Relaxed structures from a DFT study of Sb on Al's site at the I2 stacking fault on (0001) in AlN (P63mc)

They can include metastable forms and reference structures, such as a clean host or a free molecule. Learned potentials proposed many of the starting structures, and made any amorphous part.

A guest at one site (Al119N120Sb), relaxed in r2SCAN:
240
Lattice="9.3213 -5.3817 0 0 10.7633 0 -1.5536 -0.8969 24.9637" pbc="T T T"
Al 3.108 -0.045 0.129
Al 1.516 2.713 0.129
Al 4.7 2.713 0.129
N 3.108 1.793 0.173
N 4.668 -2.707 1.872
N 7.752 -2.689 1.872
N 0.005 0.002 1.881
N 6.21 0.002 1.881
N 7.785 2.692 1.872
N -0.01 5.395 1.872
N 3.108 5.376 1.881
N 6.225 5.395 1.872
N 1.548 8.056 1.872
N 3.108 -0.123 1.999
N 1.448 2.752 1.999
N 4.767 2.752 1.999
Al 3.108 1.793 2.28
Al 6.215 -3.588 2.479
Al 1.536 -0.928 2.522
Al 4.68 -0.928 2.522
Al 7.769 -0.898 2.476
Al -0.035 1.793 2.522
Al 6.251 1.793 2.522
Al 1.537 4.516 2.522
Al 4.679 4.516 2.522
Al 7.768 4.484 2.476
Al 0.001 7.175 2.479
Al 3.108 7.176 2.476
N 3.108 1.793 4.306
N 6.215 -3.588 4.374
N 1.533 -0.91 4.402
N 4.683 -0.91 4.402
N 7.774 -0.901 4.371
N -0.021 1.781 4.402
N 6.236 1.781 4.402
N 1.554 4.509 4.402
N 4.662 4.509 4.402
N 7.763 4.481 4.371
N 0.001 7.175 4.374
N 3.108 7.182 4.371
Al 3.108 0.015 4.924
Al 1.568 2.682 4.924
Al 4.648 2.682 4.924
Al 4.663 -2.697 4.979
Al 7.763 -2.69 4.979
Al -0.009 -0.006 4.984
Al 6.225 -0.006 4.984
Al 7.774 2.692 4.979
Al -0.003 5.385 4.979
Al 3.108 5.393 4.984
Al 6.219 5.385 4.979
Al 1.553 8.067 4.979
N 3.108 0.001 6.839
N 1.556 2.689 6.839
N 4.66 2.689 6.839
N 4.661 -2.697 6.869
N 7.764 -2.688 6.869
N -0.003 -0.003 6.872
N 6.219 -0.003 6.872
N 7.773 2.694 6.869
N -0.004 5.383 6.869
N 3.108 5.386 6.872
N 6.22 5.383 6.869
N 1.555 8.067 6.869
Al 1.559 -0.895 7.441
Al 4.656 -0.895 7.441
Al 0.005 1.796 7.441
Al 3.108 1.793 7.43
Al 6.211 1.797 7.44
Al 1.554 4.478 7.441
Al 4.662 4.479 7.44
Al 6.215 -3.588 7.459
Al 7.768 -0.897 7.46
Al 7.77 4.485 7.461
Al 0.001 7.175 7.459
Al 3.108 7.174 7.46
N 1.556 -0.897 9.34
N 4.659 -0.897 9.339
N 0.002 1.795 9.34
N 3.108 1.793 9.333
N 6.214 1.795 9.339
N 1.554 4.482 9.339
N 4.662 4.482 9.339
N 6.215 -3.588 9.35
N 7.769 -0.898 9.351
N 7.769 4.484 9.351
N 0.001 7.175 9.35
N 3.108 7.175 9.351
Al 4.661 -2.689 9.932
Al 7.771 -2.692 9.932
Al 0.003 0.001 9.929
Al 3.108 0.002 9.927
Al 6.213 0.001 9.927
Al 1.556 2.689 9.927
Al 4.66 2.689 9.925
Al 7.767 2.689 9.932
Al 0.003 5.379 9.932
Al 3.108 5.378 9.927
Al 6.213 5.38 9.932
Al 1.555 8.074 9.932
N 4.661 -2.69 11.839
N 7.77 -2.692 11.84
N 0.002 0 11.84
N 3.108 0.001 11.838
N 6.214 0 11.836
N 1.555 2.689 11.838
N 4.66 2.69 11.835
N 7.768 2.69 11.839
N 0.002 5.38 11.839
N 3.108 5.38 11.836
N 6.214 5.381 11.839
N 1.554 8.074 11.84
Al 7.768 -4.486 12.438
Al 3.108 -1.793 12.438
Al 6.216 -1.794 12.435
Al 1.555 0.897 12.439
Al 4.662 0.897 12.436
Al 7.769 0.895 12.436
Al 0.002 3.586 12.438
Al 3.109 3.587 12.436
Al 6.213 3.586 12.435
Al 1.555 6.279 12.435
Al 4.661 6.279 12.436
Al 0 8.969 12.438
N 7.767 -4.485 14.347
N 3.108 -1.795 14.347
N 6.216 -1.795 14.341
N 4.662 0.897 14.346
N 7.769 0.896 14.343
N 0 3.587 14.347
N 3.109 3.588 14.346
N 6.214 3.587 14.341
N 1.555 6.279 14.341
N 4.661 6.278 14.343
N 0.001 8.968 14.347
N 1.554 0.896 14.351
Al 6.212 -3.586 14.943
Al 1.554 -0.9 14.945
Al 4.664 -0.899 14.939
Al 7.766 -0.896 14.943
Al -0.001 1.794 14.945
Al 3.11 1.795 14.945
Al 6.218 1.795 14.943
Al 1.555 4.487 14.939
Al 4.664 4.486 14.943
Al 7.765 4.482 14.94
Al 0.001 7.171 14.943
Al 3.108 7.172 14.943
N 6.21 -3.585 16.837
N 1.554 -0.902 16.845
N 4.667 -0.9 16.831
N 7.763 -0.894 16.837
N -0.003 1.796 16.845
N 3.112 1.796 16.844
N 6.22 1.796 16.837
N 1.554 4.49 16.831
N 4.667 4.487 16.837
N 7.763 4.481 16.831
N 0.001 7.169 16.837
N 3.108 7.169 16.837
Al 7.756 -4.491 17.415
Al 3.119 -1.802 17.415
Al 6.216 -1.795 17.434
Al 1.554 0.896 17.412
Al 4.674 0.89 17.415
Al 7.769 0.896 17.434
Al 0 3.601 17.415
Al 3.109 3.601 17.415
Al 6.214 3.586 17.434
Al 1.554 6.279 17.434
Al 4.661 6.278 17.434
Al -0.011 8.961 17.415
N 7.75 -4.495 19.305
N 3.126 -1.805 19.305
N 6.218 -1.796 19.334
N 1.554 0.896 19.317
N 4.68 0.886 19.305
N 7.769 0.896 19.332
N 0.001 3.608 19.305
N 3.108 3.608 19.305
N 6.212 3.586 19.334
N 1.554 6.281 19.334
N 4.661 6.278 19.332
N -0.017 8.958 19.305
Al 1.554 -0.927 19.833
Al -0.025 1.808 19.833
Al 3.134 1.808 19.833
Al 6.212 -3.588 19.927
Al 4.663 -0.898 19.922
Al 7.767 -0.895 19.927
Al 6.218 1.793 19.927
Al 1.554 4.486 19.922
Al 4.663 4.487 19.927
Al 7.767 4.483 19.922
Al -0.001 7.172 19.927
Al 3.11 7.172 19.927
N 1.554 -1.034 21.704
N -0.117 1.861 21.705
N 3.226 1.862 21.704
N 6.198 -3.58 21.829
N 4.649 -0.891 21.83
N 7.753 -0.887 21.829
N 6.232 1.801 21.829
N 1.554 4.47 21.83
N 4.677 4.495 21.829
N 7.78 4.491 21.83
N -0.001 7.156 21.829
N 3.11 7.156 21.829
Al 7.73 -4.48 22.437
Al 3.122 -1.83 22.437
Al 6.206 -1.79 22.437
Al 4.7 0.902 22.437
Al 7.769 0.896 22.437
Al -0.023 3.618 22.437
Al 3.132 3.618 22.437
Al 6.224 3.592 22.437
Al 1.554 6.268 22.437
Al 4.661 6.278 22.437
Al -0.014 8.933 22.437
Sb 1.554 0.896 22.523
N 7.784 -4.472 24.334
N 3.089 -1.787 24.334
N 6.204 -1.788 24.334
N 4.646 0.909 24.334
N 7.769 0.896 24.33
N -0.003 3.568 24.334
N 3.111 3.568 24.334
N 6.225 3.593 24.334
N 1.554 6.266 24.334
N 4.661 6.278 24.33
N 0.019 8.976 24.334
Al 6.211 -3.585 24.944
Al -1.539 -0.889 24.95
Al 4.647 -0.889 24.95
Al 7.764 -0.896 24.944
Al 6.219 1.797 24.944
Al 1.554 4.468 24.95
Al 4.666 4.486 24.944
Al 0.002 7.17 24.944
Al 3.107 7.17 24.944

A guest at one site (Al119N120Sb), relaxed in r2SCAN:
240
Lattice="9.3213 -5.3817 0 0 10.7633 0 -1.5536 -0.8969 24.9637" pbc="T T T"
Sb 0 -0.002 0.051
N 4.671 -2.698 1.861
N 7.787 -2.699 1.861
N 3.092 -0.014 1.861
N 6.214 -0.001 1.857
N 1.535 2.683 1.861
N 4.65 2.683 1.861
N 7.765 2.709 1.861
N 0 5.392 1.861
N 3.107 5.38 1.857
N 6.23 5.368 1.861
N 1.557 8.091 1.861
Al 6.229 -3.597 2.477
Al 4.664 -0.902 2.471
Al 7.769 -0.893 2.471
Al 3.093 1.784 2.477
Al 6.209 1.791 2.471
Al 1.552 4.488 2.471
Al 4.657 4.48 2.471
Al 0 7.191 2.477
Al 3.112 7.173 2.471
Al 1.592 -0.921 2.62
Al 0 1.837 2.62
Al 7.729 4.461 2.62
N 0 -0.001 2.664
N 6.219 -3.592 4.372
N 4.678 -0.9 4.363
N 7.761 -0.883 4.363
N 3.103 1.79 4.372
N 6.204 1.779 4.363
N 1.56 4.499 4.363
N 4.644 4.481 4.363
N 0 7.18 4.372
N 3.117 7.161 4.363
N 1.66 -0.959 4.49
N 0 1.915 4.491
N 7.662 4.422 4.49
Al 0 -0.001 4.771
Al 4.66 -2.692 4.967
Al 7.749 -2.661 5.013
Al 3.143 -0.001 5.013
Al 6.214 -0.001 4.97
Al 1.572 2.72 5.013
Al 4.661 2.69 4.967
Al 7.751 2.658 5.013
Al 0 5.38 4.967
Al 3.107 5.38 4.97
Al 6.178 5.381 5.013
Al 1.571 8.04 5.013
N 0 -0.001 6.798
N 4.655 -2.689 6.862
N 7.747 -2.68 6.893
N 3.129 0.011 6.893
N 6.214 -0.001 6.865
N 1.575 2.702 6.893
N 4.667 2.693 6.862
N 7.768 2.665 6.893
N 0 5.374 6.862
N 3.107 5.38 6.865
N 6.193 5.392 6.893
N 1.554 8.046 6.893
Al 1.54 -0.89 7.415
Al 0 1.777 7.415
Al 7.781 4.491 7.415
Al 6.204 -3.583 7.475
Al 4.666 -0.9 7.47
Al 7.767 -0.893 7.47
Al 3.117 1.798 7.475
Al 6.21 1.789 7.47
Al 1.555 4.489 7.47
Al 4.655 4.482 7.47
Al 0 7.163 7.475
Al 3.111 7.17 7.47
N 1.552 -0.897 9.33
N 0 1.791 9.33
N 7.769 4.484 9.331
N 6.211 -3.587 9.363
N 4.665 -0.902 9.361
N 7.769 -0.893 9.361
N 3.111 1.795 9.363
N 6.209 1.79 9.361
N 1.553 4.489 9.361
N 4.656 4.48 9.361
N 0 7.17 9.363
N 3.113 7.172 9.361
Al 7.773 -2.694 9.932
Al 0 -0.001 9.92
Al 3.103 -0.005 9.932
Al 1.549 2.687 9.932
Al 7.767 2.695 9.933
Al 6.219 5.377 9.933
Al 1.554 8.077 9.932
Al 4.662 -2.693 9.953
Al 6.215 -0.001 9.95
Al 4.66 2.689 9.953
Al 0 5.382 9.953
Al 3.107 5.381 9.95
N 7.77 -2.693 11.844
N 0 -0.001 11.837
N 3.106 -0.003 11.844
N 1.552 2.689 11.844
N 7.767 2.692 11.845
N 6.216 5.378 11.845
N 1.554 8.074 11.844
N 4.661 -2.693 11.856
N 6.215 -0.002 11.855
N 4.66 2.689 11.856
N 0 5.381 11.856
N 3.107 5.381 11.855
Al 7.77 -4.487 12.442
Al 3.106 -1.795 12.447
Al 6.217 -1.797 12.449
Al 1.552 0.895 12.441
Al 4.659 0.894 12.449
Al 7.768 0.899 12.45
Al 0 3.585 12.447
Al 3.104 3.585 12.449
Al 6.215 3.587 12.449
Al 1.554 6.281 12.449
Al 4.663 6.275 12.45
Al 0 8.97 12.442
N 7.769 -4.487 14.353
N 3.107 -1.795 14.355
N 6.216 -1.796 14.356
N 1.553 0.895 14.352
N 4.66 0.895 14.356
N 7.768 0.897 14.358
N 0 3.586 14.355
N 3.106 3.586 14.356
N 6.215 3.587 14.358
N 1.553 6.279 14.356
N 4.662 6.276 14.358
N 0 8.969 14.353
Al 6.216 -3.59 14.954
Al 1.554 -0.898 14.952
Al 4.661 -0.899 14.952
Al 7.768 -0.898 14.952
Al 0 1.792 14.952
Al 3.106 1.792 14.951
Al 6.213 1.792 14.955
Al 1.553 4.484 14.952
Al 4.66 4.482 14.955
Al 7.768 4.484 14.955
Al 0.001 7.176 14.954
Al 3.107 7.175 14.952
N 6.215 -3.588 16.849
N 1.554 -0.899 16.848
N 4.661 -0.899 16.846
N 7.768 -0.899 16.844
N 0 1.793 16.848
N 3.107 1.793 16.844
N 1.553 4.484 16.846
N 0.001 7.174 16.849
N 3.107 7.175 16.844
N 6.213 1.792 16.85
N 4.66 4.482 16.85
N 7.768 4.483 16.853
Al 7.768 -4.484 17.435
Al 3.11 -1.797 17.433
Al 6.215 -1.792 17.433
Al 1.556 0.897 17.429
Al 4.657 0.894 17.433
Al 7.768 0.893 17.429
Al 0 3.59 17.433
Al 3.104 3.584 17.433
Al 6.212 3.585 17.435
Al 1.557 6.276 17.433
Al 4.658 6.279 17.429
Al 0.002 8.967 17.435
N 7.768 -4.481 19.335
N 3.112 -1.798 19.328
N 6.214 -1.789 19.328
N 1.559 0.899 19.321
N 4.655 0.892 19.328
N 7.768 0.889 19.321
N 0 3.592 19.328
N 3.102 3.583 19.328
N 6.21 3.584 19.335
N 1.559 6.274 19.328
N 4.656 6.28 19.321
N 0.004 8.966 19.335
Al 6.203 -3.582 19.906
Al 1.566 -0.892 19.906
Al 4.661 -0.898 19.925
Al 7.768 -0.9 19.924
Al 0.011 1.8 19.906
Al 3.108 1.793 19.924
Al 6.213 1.779 19.905
Al 1.554 4.483 19.925
Al 4.648 4.489 19.905
Al 7.768 4.483 19.903
Al 0.001 7.161 19.906
Al 3.106 7.175 19.924
N 6.197 -3.579 21.796
N 1.572 -0.888 21.796
N 4.661 -0.898 21.823
N 7.768 -0.901 21.825
N 0.018 1.803 21.796
N 3.11 1.794 21.825
N 6.214 1.772 21.796
N 1.554 4.483 21.823
N 4.643 4.494 21.796
N 7.768 4.483 21.808
N 0 7.153 21.796
N 3.105 7.176 21.825
Al 7.768 -4.457 22.324
Al 6.189 3.571 22.324
Al 0.026 8.953 22.324
Al 3.111 -1.795 22.418
Al 6.213 -1.792 22.418
Al 1.555 0.896 22.413
Al 4.659 0.892 22.418
Al 7.768 0.894 22.412
Al 0.002 3.589 22.418
Al 3.104 3.586 22.418
Al 1.555 6.274 22.418
Al 4.66 6.278 22.412
N 7.768 -4.35 24.196
N 6.096 3.518 24.195
N 0.118 8.9 24.195
N 3.124 -1.803 24.32
N 6.213 -1.777 24.32
N 1.542 0.889 24.321
N 4.645 0.885 24.32
N 7.768 0.909 24.321
N 0.002 3.605 24.32
N 3.09 3.578 24.32
N 1.569 6.266 24.32
N 4.673 6.27 24.321
Al 6.2 -3.553 24.928
Al 1.592 -0.904 24.928
Al 4.661 -0.898 24.928
Al 7.768 -0.888 24.928
Al 0.015 1.828 24.928
Al 3.099 1.788 24.928
Al 6.191 1.762 24.927
Al 1.554 4.483 24.928
Al 4.622 4.478 24.927
Al 0.024 7.144 24.927
Al 3.116 7.169 24.928
